Relaxed structures from a DFT study of As on P's site at the In core of the 90° Shockley partial in InP (F-43m)

They can include metastable forms and reference structures, such as a clean host or a free molecule. Learned potentials proposed many of the starting structures, and made any amorphous part.

The defect in the dipole's cell (AsIn288P287, charge +2), relaxed in r2SCAN:
576
Lattice="20.4103 -20.5032 0.021 22.9027 20.5032 -0.0398 0 0 16.707" pbc="T T T"
In 23.617 -16.652 0.015
P 11.414 -10.676 0.023
In 8.962 -6.368 0.016
In 30.702 -6.421 0.018
P 30.782 -3.857 0.004
P 37.696 -3.926 -0.003
P 8.885 -3.798 0.018
In 3.972 -2.979 0.01
In 1.123 0.431 0.006
In 8.305 0.455 0.045
P 36.878 2.935 -0.008
P 17.413 6.438 -0.007
P 24.593 6.426 -0.011
P 31.879 6.359 0.038
In 34.304 7.243 -0.007
In 19.82 7.278 -0.012
In 27.017 7.272 -0.003
P 12.648 9.804 -0.016
P 19.833 9.827 -0.002
P 27.053 9.833 -0.008
In 15.043 10.639 0.027
In 22.232 10.693 -0.013
In 29.474 10.688 0.007
P 22.184 13.25 -0.017
P 29.45 13.256 -0.013
In 17.394 14.031 -0.007
In 24.589 14.105 -0.022
In 19.642 17.495 -0.032
P 3.557 -0.439 0.075
In 31.865 3.78 0.11
P 15.007 13.183 0.084
In 33.186 -3.081 0.285
P 33.935 -0.612 0.9
P 36.008 -0.627 1.741
In 12.667 -6.363 2.048
P 12.741 -3.779 1.977
In 15.239 -3.001 2.046
P 30.05 -0.494 2
P 22.938 -0.429 2.047
In 40.855 0.448 2.039
In 25.385 0.451 1.982
In 11.522 0.683 2.03
In 9.048 7.311 2.035
In 23.23 17.512 2.049
P 22.853 20.058 2.046
P 17.627 -17.508 2.089
In 20.036 -16.648 2.096
P 19.911 -14.094 2.093
P 27.076 -14.045 2.072
In 15.028 -13.276 2.099
In 22.315 -13.238 2.093
P 15.035 -10.696 2.095
P 22.284 -10.682 2.086
P 29.444 -10.658 2.075
In 31.855 -9.883 2.084
In 10.208 -9.783 2.117
In 17.461 -9.836 2.094
In 24.68 -9.815 2.087
P 17.518 -7.264 2.096
P 24.719 -7.261 2.08
P 31.844 -7.349 2.088
P 10.221 -7.194 2.107
In 19.945 -6.413 2.085
In 27.118 -6.412 2.08
P 27.226 -3.856 2.068
P 5.237 -3.809 2.109
P 20.098 -3.849 2.085
In 36.517 -3.139 2.1
In 22.526 -2.971 2.07
In 29.623 -3.033 2.088
In 7.656 -2.912 2.136
P 15.742 -0.45 2.082
In 4.816 0.44 2.129
In 18.21 0.435 2.073
P 4.398 2.981 2.076
P 18.466 2.984 2.068
P 25.7 2.997 2.054
P 11.359 3.173 2.073
In 35.544 3.716 2.079
In 28.159 3.827 2.067
In 6.748 3.918 2.05
In 13.774 3.947 2.117
In 20.884 3.858 2.066
P 35.505 6.313 2.069
P 20.99 6.411 2.078
P 28.236 6.393 2.078
P 13.826 6.472 2.078
In 30.671 7.234 2.13
In 16.236 7.27 2.092
In 23.398 7.284 2.077
P 16.24 9.81 2.11
P 23.432 9.842 2.078
P 30.698 9.816 2.096
In 18.634 10.666 2.089
In 25.845 10.701 2.079
P 18.586 13.216 2.09
P 25.816 13.264 2.07
In 20.973 14.088 2.073
In 28.232 14.129 2.077
P 20.843 16.643 2.056
In 34.226 -6.531 2.219
P 7.298 -0.36 2.238
P 33.032 2.885 2.248
P 34.167 -3.995 2.407
In 32.354 0.418 2.647
In 28.829 0.433 4.031
In 37.09 0.427 3.991
In 11.598 -2.987 4.129
P 12.358 -0.498 4.069
P 26.442 -0.435 4.118
P 39.572 -0.437 4.056
In 1.149 0.435 4.148
In 21.758 0.442 4.143
P 22.065 2.99 4.148
P 36.85 2.969 4.148
In 39.29 3.835 4.13
In 24.493 3.86 4.142
P 10.239 6.546 4.141
P 24.446 16.653 4.141
In 19.643 17.528 4.132
P 21.23 -17.519 4.182
In 23.624 -16.655 4.187
P 16.275 -14.109 4.181
P 23.504 -14.103 4.181
In 18.694 -13.251 4.18
In 25.891 -13.238 4.18
P 11.418 -10.689 4.196
P 18.676 -10.69 4.176
P 25.85 -10.689 4.174
In 28.243 -9.855 4.169
In 13.834 -9.793 4.179
In 21.088 -9.833 4.174
P 21.14 -7.273 4.168
P 28.246 -7.317 4.17
P 13.864 -7.207 4.167
In 30.659 -6.583 4.182
In 16.309 -6.378 4.175
In 23.544 -6.402 4.166
In 9.019 -6.268 4.201
P 30.641 -4.062 4.161
P 37.707 -3.9 4.201
P 16.424 -3.801 4.175
P 23.686 -3.845 4.157
P 9.041 -3.653 4.209
In 3.944 -2.987 4.186
In 18.897 -2.98 4.164
In 26.091 -2.98 4.153
P 3.563 -0.441 4.169
P 19.302 -0.435 4.188
In 14.721 0.468 4.237
P 14.929 3.006 4.158
P 29.352 2.951 4.177
P 7.857 3.117 4.167
In 17.331 3.86 4.171
In 10.206 4.029 4.21
P 31.875 6.349 4.242
P 17.404 6.407 4.178
P 24.605 6.421 4.157
In 34.307 7.226 4.164
In 12.648 7.312 4.173
In 19.806 7.264 4.169
In 27.028 7.28 4.162
P 12.641 9.844 4.17
P 19.827 9.814 4.173
P 27.073 9.848 4.162
In 15.052 10.627 4.208
In 22.225 10.685 4.167
In 29.495 10.723 4.175
P 22.177 13.24 4.161
P 29.5 13.306 4.161
In 17.397 14.05 4.184
In 24.579 14.097 4.156
In 31.848 3.771 4.331
P 15.028 13.162 4.26
In 8.363 0.606 4.398
In 32.928 -3.119 4.486
P 32.253 -0.63 5.125
In 10.818 0.608 5.765
P 30.173 -0.626 5.942
P 36.128 -0.499 6.137
In 40.827 0.432 6.146
P 17.529 -7.256 6.248
P 20.103 -3.849 6.24
In 29.584 -3.119 6.234
In 22.528 -2.974 6.244
P 22.93 -0.432 6.228
In 25.345 0.466 6.226
P 25.678 3.008 6.241
P 11.422 3.06 6.205
In 20.896 3.851 6.243
In 28.123 3.857 6.237
P 13.83 6.44 6.241
In 9.043 7.319 6.247
In 23.404 7.274 6.246
P 25.802 13.244 6.243
In 20.975 14.1 6.246
In 28.214 14.101 6.245
P 20.839 16.657 6.224
In 23.227 17.525 6.227
P 22.863 20.075 6.192
P 17.601 -17.52 6.262
In 20.017 -16.663 6.268
P 19.9 -14.106 6.27
P 27.073 -14.053 6.283
In 15.072 -13.234 6.271
In 22.305 -13.249 6.27
P 15.054 -10.667 6.262
P 22.275 -10.691 6.265
P 29.442 -10.648 6.266
In 31.85 -9.861 6.286
In 10.213 -9.783 6.283
In 17.478 -9.821 6.261
In 24.671 -9.823 6.259
P 24.706 -7.27 6.257
P 31.845 -7.325 6.294
P 10.227 -7.193 6.284
In 19.954 -6.408 6.252
In 27.105 -6.438 6.259
In 12.668 -6.333 6.278
P 27.189 -3.886 6.254
P 5.2 -3.846 6.268
P 12.741 -3.742 6.296
In 36.511 -3.046 6.274
In 7.603 -2.927 6.282
In 15.243 -2.932 6.293
P 7.003 -0.429 6.319
In 4.626 0.431 6.301
In 18.132 0.438 6.299
P 4.369 2.985 6.267
P 18.488 2.981 6.252
In 35.638 3.84 6.278
In 6.729 3.903 6.28
In 13.806 3.898 6.259
P 20.997 6.408 6.252
P 28.226 6.416 6.258
P 35.555 6.4 6.254
In 16.23 7.265 6.272
In 30.659 7.261 6.305
P 16.241 9.808 6.294
P 23.432 9.832 6.252
P 30.696 9.835 6.27
In 18.637 10.659 6.262
In 25.843 10.684 6.251
P 18.596 13.207 6.263
In 34.237 -6.52 6.364
P 15.675 -0.39 6.406
P 33.217 2.94 6.43
P 34.192 -3.978 6.482
In 33.847 0.466 6.82
P 10.535 -0.456 8.084
P 26.635 -0.424 8.241
In 29.127 0.441 8.182
In 37.368 0.403 8.17
In 28.264 -9.792 8.349
P 21.138 -7.263 8.346
P 13.897 -7.245 8.337
In 16.335 -6.409 8.343
In 23.545 -6.394 8.346
P 16.485 -3.851 8.332
P 23.693 -3.832 8.335
In 18.931 -2.993 8.337
In 26.1 -2.951 8.334
In 11.263 -2.927 8.279
P 19.378 -0.459 8.319
P 39.758 -0.451 8.283
In 21.779 0.448 8.312
P 36.879 2.934 8.346
P 7.923 2.991 8.336
P 22.074 2.994 8.333
P 29.385 2.982 8.305
P 15.009 3.113 8.336
In 39.294 3.847 8.326
In 10.274 3.918 8.305
In 17.384 3.918 8.341
In 24.492 3.873 8.332
P 24.597 6.426 8.341
P 10.246 6.46 8.309
In 34.304 7.243 8.347
In 12.645 7.275 8.329
In 19.837 7.295 8.343
In 27.019 7.269 8.35
P 12.646 9.81 8.337
P 27.05 9.829 8.345
In 22.239 10.701 8.341
P 29.437 13.243 8.341
P 22.184 13.256 8.336
In 17.395 14.034 8.346
In 24.588 14.107 8.332
P 24.456 16.662 8.316
In 19.644 17.497 8.321
P 21.211 -17.522 8.361
In 23.6 -16.652 8.369
P 16.28 -14.098 8.364
P 23.503 -14.094 8.361
In 18.699 -13.243 8.361
In 25.88 -13.189 8.354
P 11.415 -10.676 8.377
P 18.675 -10.68 8.353
P 25.867 -10.642 8.351
In 13.842 -9.818 8.356
In 21.088 -9.825 8.352
P 28.299 -7.243 8.352
In 8.945 -6.382 8.373
In 30.702 -6.418 8.371
P 30.783 -3.854 8.358
P 37.697 -3.923 8.351
P 8.848 -3.823 8.375
In 3.961 -2.981 8.365
P 3.542 -0.441 8.424
In 1.112 0.428 8.359
In 8.153 0.42 8.415
P 31.879 6.359 8.391
P 17.443 6.455 8.352
P 19.842 9.841 8.352
In 15.042 10.642 8.382
In 29.47 10.679 8.361
P 15.007 13.186 8.438
In 14.543 0.603 8.521
In 31.864 3.78 8.463
In 33.187 -3.08 8.639
P 33.936 -0.611 9.254
In 12.058 0.609 9.8
P 36.009 -0.626 10.095
P 12.754 -3.73 10.29
In 25.4 0.454 10.331
P 17.626 -17.509 10.446
P 19.91 -14.095 10.449
P 27.074 -14.051 10.424
In 22.313 -13.238 10.449
P 15.037 -10.698 10.448
P 22.282 -10.681 10.44
P 29.441 -10.655 10.427
In 31.852 -9.879 10.436
In 17.463 -9.838 10.444
In 24.678 -9.811 10.441
P 17.522 -7.269 10.44
P 24.717 -7.257 10.434
P 31.843 -7.346 10.442
In 19.947 -6.414 10.436
In 27.115 -6.407 10.436
In 12.671 -6.315 10.386
P 20.103 -3.851 10.432
P 27.223 -3.85 10.422
In 22.528 -2.967 10.421
In 29.622 -3.031 10.442
In 15.277 -2.94 10.394
P 15.925 -0.452 10.412
P 30.045 -0.491 10.353
P 22.962 -0.428 10.387
In 18.293 0.434 10.423
In 40.861 0.447 10.399
P 4.38 2.979 10.429
P 11.424 3.047 10.378
P 18.514 2.987 10.422
P 25.706 3 10.41
In 35.544 3.716 10.432
In 28.163 3.83 10.421
In 6.733 3.908 10.389
In 20.908 3.865 10.425
In 13.779 3.964 10.384
P 35.505 6.313 10.422
P 21.006 6.418 10.431
P 28.239 6.396 10.432
P 13.84 6.491 10.429
In 9.045 7.313 10.378
In 16.246 7.281 10.437
In 23.408 7.288 10.432
P 23.436 9.845 10.432
P 30.703 9.819 10.449
In 18.639 10.674 10.442
In 25.847 10.7 10.433
P 18.588 13.223 10.444
P 25.811 13.261 10.425
In 20.975 14.093 10.428
In 28.226 14.122 10.431
P 20.844 16.647 10.412
In 23.231 17.514 10.406
P 22.862 20.062 10.413
In 20.033 -16.648 10.454
In 15.028 -13.278 10.453
In 10.213 -9.774 10.47
P 10.231 -7.185 10.456
P 5.222 -3.82 10.463
In 36.517 -3.138 10.454
In 7.641 -2.927 10.499
In 4.767 0.435 10.497
In 30.675 7.238 10.484
P 16.246 9.821 10.464
In 34.226 -6.529 10.572
P 7.221 -0.388 10.625
P 33.03 2.886 10.601
P 34.167 -3.994 10.761
In 32.351 0.419 10.999
P 12.353 -0.432 12.177
In 37.09 0.428 12.345
In 11.637 -2.898 12.443
P 39.572 -0.436 12.413
In 28.828 0.434 12.388
P 14.934 2.987 12.449
In 10.235 3.996 12.441
P 21.23 -17.519 12.541
In 23.624 -16.656 12.545
P 16.275 -14.109 12.535
P 23.504 -14.103 12.537
In 18.694 -13.25 12.535
In 25.891 -13.237 12.528
P 11.418 -10.686 12.549
P 18.675 -10.689 12.53
P 25.85 -10.688 12.527
In 28.243 -9.855 12.522
In 13.833 -9.787 12.525
In 21.087 -9.832 12.529
P 21.138 -7.271 12.523
P 28.245 -7.316 12.524
P 13.864 -7.2 12.501
In 30.659 -6.582 12.537
In 16.314 -6.392 12.52
In 23.542 -6.398 12.521
In 9.03 -6.252 12.545
P 30.64 -4.061 12.514
P 16.44 -3.824 12.514
P 23.684 -3.841 12.512
In 3.946 -2.989 12.544
In 18.909 -2.986 12.514
In 26.09 -2.976 12.509
P 19.404 -0.455 12.526
P 26.44 -0.43 12.478
In 1.155 0.435 12.524
In 14.732 0.428 12.453
In 21.828 0.444 12.504
P 22.083 2.996 12.512
P 29.353 2.953 12.533
P 36.85 2.97 12.502
P 7.866 3.115 12.499
In 39.29 3.835 12.486
In 17.324 3.852 12.491
In 24.505 3.866 12.502
P 17.411 6.403 12.522
P 24.612 6.426 12.514
P 10.246 6.523 12.467
In 34.307 7.229 12.517
In 12.646 7.319 12.506
In 19.809 7.264 12.515
In 27.034 7.285 12.517
P 12.639 9.85 12.522
P 19.83 9.815 12.525
P 27.078 9.853 12.517
In 22.226 10.686 12.52
In 29.5 10.73 12.528
P 22.179 13.241 12.515
P 29.51 13.313 12.512
In 17.397 14.051 12.538
In 24.581 14.098 12.511
P 24.447 16.653 12.499
In 19.643 17.529 12.488
P 37.707 -3.898 12.556
P 9.071 -3.639 12.55
P 3.571 -0.442 12.565
P 31.875 6.351 12.596
In 15.051 10.63 12.558
P 15.028 13.165 12.614
In 8.323 0.599 12.737
In 31.849 3.772 12.685
In 32.927 -3.118 12.839
P 32.251 -0.63 13.478
In 10.869 0.695 13.868
P 30.172 -0.626 14.298
P 36.125 -0.5 14.489
In 40.825 0.434 14.504
P 11.409 3.105 14.511
In 13.784 3.914 14.491
P 17.603 -17.518 14.618
In 20.02 -16.661 14.626
P 19.901 -14.104 14.626
P 27.079 -14.05 14.631
In 15.07 -13.231 14.623
In 22.306 -13.248 14.625
P 15.052 -10.663 14.611
P 22.275 -10.69 14.62
P 29.446 -10.659 14.613
In 31.851 -9.863 14.639
In 10.214 -9.78 14.636
In 17.477 -9.823 14.616
In 24.67 -9.823 14.612
P 17.528 -7.26 14.604
P 24.705 -7.27 14.611
P 31.844 -7.326 14.649
P 10.23 -7.189 14.632
In 19.953 -6.411 14.61
In 27.105 -6.439 14.614
In 12.67 -6.336 14.611
P 20.105 -3.851 14.599
P 27.188 -3.887 14.608
P 5.218 -3.84 14.622
P 12.74 -3.745 14.619
In 29.583 -3.119 14.588
In 15.246 -3.009 14.629
In 22.531 -2.974 14.603
In 36.509 -3.046 14.627
In 7.632 -2.94 14.619
P 15.763 -0.464 14.599
P 22.943 -0.433 14.611
In 18.23 0.434 14.589
In 25.356 0.467 14.597
P 4.388 2.986 14.62
P 18.469 2.984 14.596
P 25.683 3.01 14.603
In 35.637 3.841 14.632
In 6.746 3.91 14.611
In 20.889 3.854 14.595
In 28.126 3.86 14.595
P 13.834 6.449 14.581
P 20.993 6.409 14.605
P 28.227 6.418 14.614
P 35.555 6.401 14.608
In 9.054 7.305 14.574
In 16.233 7.27 14.604
In 23.402 7.276 14.6
P 16.242 9.81 14.645
P 23.432 9.833 14.606
P 30.697 9.839 14.624
In 18.638 10.659 14.613
In 25.845 10.687 14.604
P 18.596 13.206 14.616
P 25.808 13.248 14.597
In 20.976 14.099 14.6
In 28.223 14.106 14.595
P 20.84 16.656 14.579
In 23.228 17.524 14.583
P 22.859 20.074 14.556
In 34.237 -6.521 14.717
P 7.073 -0.434 14.723
In 4.676 0.435 14.683
In 30.66 7.264 14.66
P 34.191 -3.979 14.836
P 33.216 2.941 14.783
In 33.845 0.466 15.173
As 10.941 -0.342 16.444
In 29.129 0.44 16.54
In 37.364 0.404 16.522
P 39.751 -0.453 16.635
P 26.639 -0.427 16.608
In 10.257 3.945 16.607
P 21.224 -17.52 16.714
P 16.279 -14.095 16.716
P 23.509 -14.095 16.713
In 18.698 -13.241 16.716
In 25.885 -13.189 16.703
P 18.673 -10.679 16.71
P 25.87 -10.643 16.702
In 13.841 -9.819 16.707
In 21.087 -9.826 16.707
In 28.27 -9.802 16.698
P 21.137 -7.264 16.703
P 28.301 -7.251 16.703
P 13.891 -7.244 16.684
In 16.333 -6.422 16.701
In 23.545 -6.397 16.701
P 16.482 -3.856 16.696
P 23.694 -3.835 16.693
In 11.326 -2.966 16.657
In 18.933 -2.999 16.693
In 26.101 -2.954 16.69
P 19.339 -0.455 16.692
In 21.76 0.445 16.681
In 15.02 0.674 16.678
P 7.927 3.004 16.686
P 22.059 2.992 16.687
P 29.387 2.98 16.661
P 14.895 3.152 16.67
In 39.292 3.849 16.68
In 17.354 3.902 16.685
In 24.484 3.873 16.687
P 10.249 6.476 16.661
In 12.651 7.27 16.673
P 24.464 16.663 16.669
